Relaxed crystal structures

Mn2V3O8 (R-3), relaxed in r2SCAN+U:
{"group": "R-3", "cell": {"a": 5.892, "c": 14.887}, "sites": [["Mn", "6c", 0, 0, 0.3782], ["V", "9d", 0.5, 0, 0.5], ["O", "6c", 0, 0, 0.2402], ["O", "18f", 0.0248, 0.4951, 0.767]]}

MnVO(PO4) (C2/c), relaxed in r2SCAN+U:
{"group": "C2/c", "cell": {"a": 6.689, "b": 8.368, "c": 6.972, "beta": 113.98}, "sites": [["Mn", "4e", 0, 0.1766, 0.25], ["V", "4b", 0.5, 0, 0.5], ["P", "4e", 0, 0.1654, 0.75], ["O", "4e", 0.5, 0.088, 0.75], ["O", "8f", 0.1725, 0.0486, 0.9002], ["O", "8f", 0.404, 0.2307, 0.3741]]}

MnV2O5 (C2/c), relaxed in r2SCAN+U:
{"group": "C2/c", "cell": {"a": 6.596, "b": 8.636, "c": 7.079, "beta": 112.64}, "sites": [["Mn", "4e", 0, 0.1807, 0.25], ["V", "4b", 0.5, 0, 0.5], ["V", "4e", 0, 0.1742, 0.75], ["O", "4e", 0.5, 0.0859, 0.75], ["O", "8f", 0.1799, 0.0519, 0.9249], ["O", "8f", 0.3704, 0.2108, 0.3673]]}

MnVO(PO4) (P-1), relaxed in r2SCAN+U:
{"group": "P-1", "cell": {"a": 5.522, "b": 5.313, "c": 7.044, "alpha": 106.14, "beta": 106.28, "gamma": 100.11}, "sites": [["Mn", "2i", 0.8566, 0.2245, 0.2477], ["V", "1h", 0.5, 0.5, 0.5], ["V", "1e", 0.5, 0.5, 0], ["P", "2i", 0.8604, 0.173, 0.7513], ["O", "2i", 0.4289, 0.5974, 0.754], ["O", "2i", 0.1537, 0.1957, 0.8625], ["O", "2i", 0.7584, 0.8761, 0.5988], ["O", "2i", 0.1613, 0.6258, 0.3711], ["O", "2i", 0.2762, 0.7693, 0.086]]}

MnV2O5 (P-1), relaxed in r2SCAN+U:
{"group": "P-1", "cell": {"a": 5.606, "b": 5.476, "c": 7.25, "alpha": 108.35, "beta": 107.18, "gamma": 97.9}, "sites": [["Mn", "2i", 0.8456, 0.2473, 0.2644], ["V", "1h", 0.5, 0.5, 0.5], ["V", "1e", 0.5, 0.5, 0], ["V", "2i", 0.8787, 0.1854, 0.7537], ["O", "2i", 0.4516, 0.5781, 0.7572], ["O", "2i", 0.1959, 0.164, 0.8373], ["O", "2i", 0.7244, 0.867, 0.6004], ["O", "2i", 0.1557, 0.6141, 0.3972], ["O", "2i", 0.2284, 0.7138, 0.0416]]}

MnV2O5 (P-1), relaxed in PBE+U:
{"group": "P-1", "cell": {"a": 5.714, "b": 5.538, "c": 7.322, "alpha": 108.1, "beta": 106.98, "gamma": 98.32}, "sites": [["Mn", "2i", 0.8448, 0.2455, 0.2627], ["V", "1h", 0.5, 0.5, 0.5], ["V", "1e", 0.5, 0.5, 0], ["V", "2i", 0.8764, 0.184, 0.7531], ["O", "2i", 0.4473, 0.5797, 0.7566], ["O", "2i", 0.1908, 0.1672, 0.8397], ["O", "2i", 0.724, 0.8671, 0.6008], ["O", "2i", 0.1579, 0.6143, 0.3953], ["O", "2i", 0.2336, 0.7163, 0.0464]]}
